Relaxed crystal structures

GaAl3As4 (P-43m), relaxed in r2SCAN:
{"group": "P-43m", "cell": {"a": 5.677}, "sites": [["Ga", "1a", 0, 0, 0], ["Al", "3c", 0, 0.5, 0.5], ["As", "4e", 0.2504, 0.2504, 0.2504]]}

InGaAs2 (I-42d), relaxed in r2SCAN:
{"group": "I-42d", "cell": {"a": 5.899, "c": 11.703}, "sites": [["Ga", "4a", 0, 0, 0], ["In", "4b", 0, 0, 0.5], ["As", "8d", 0.2244, 0.25, 0.125]]}

GaSi2As (Pmn21), relaxed in r2SCAN:
{"group": "Pmn2_1", "cell": {"a": 3.916, "b": 7.867, "c": 5.56}, "sites": [["Ga", "2a", 0, 0.1382, 0], ["As", "2a", 0, 0.8728, 0.7643], ["Si", "2a", 0, 0.3813, 0.736], ["Si", "2a", 0, 0.6183, -0.0044]]}

Os3Ga2As5 (I-43m), relaxed in r2SCAN:
{"group": "I-43m", "cell": {"a": 8.71}, "sites": [["Os", "12e", 0.3445, 0, 0], ["As", "12d", 0.25, 0.5, 0], ["Ga", "8c", 0.1763, 0.1763, 0.1763], ["As", "8c", 0.8441, 0.8441, 0.8441]]}

Os3Ga2As5 (I4/mmm), relaxed in r2SCAN:
{"group": "I4/mmm", "cell": {"a": 8.844, "c": 8.459}, "sites": [["Os", "8i", 0.3383, 0, 0], ["Os", "4e", 0, 0, 0.3259], ["Ga", "8j", 0.2559, 0.5, 0], ["As", "4d", 0, 0.5, 0.25], ["As", "16m", 0.1664, 0.1664, 0.1673]]}

Ga5As3Te3 (P31m), relaxed in r2SCAN:
{"group": "P31m", "cell": {"a": 7.048, "c": 6.807}, "sites": [["Ga", "2b", "1/3", "2/3", 0], ["Ga", "3c", 0.3205, 0, 0.4651], ["As", "1a", 0, 0, 0.3273], ["As", "2b", "1/3", "2/3", 0.3619], ["Te", "3c", 0.3074, 0, 0.8629]]}

Sc3GaAs4 (P-43m), relaxed in r2SCAN:
{"group": "P-43m", "cell": {"a": 6.004}, "sites": [["Ga", "1a", 0, 0, 0], ["Sc", "3c", 0, 0.5, 0.5], ["As", "4e", 0.2403, 0.2403, 0.2403]]}

InGaAs2 (Pna21), relaxed in r2SCAN:
{"group": "Pna2_1", "cell": {"a": 7.172, "b": 8.311, "c": 6.832}, "sites": [["Ga", "4a", 0.0788, 0.1259, 0], ["In", "4a", 0.4133, 0.124, 0.5006], ["As", "4a", 0.4046, 0.1366, 0.8876], ["As", "4a", 0.0711, 0.1134, 0.3611]]}
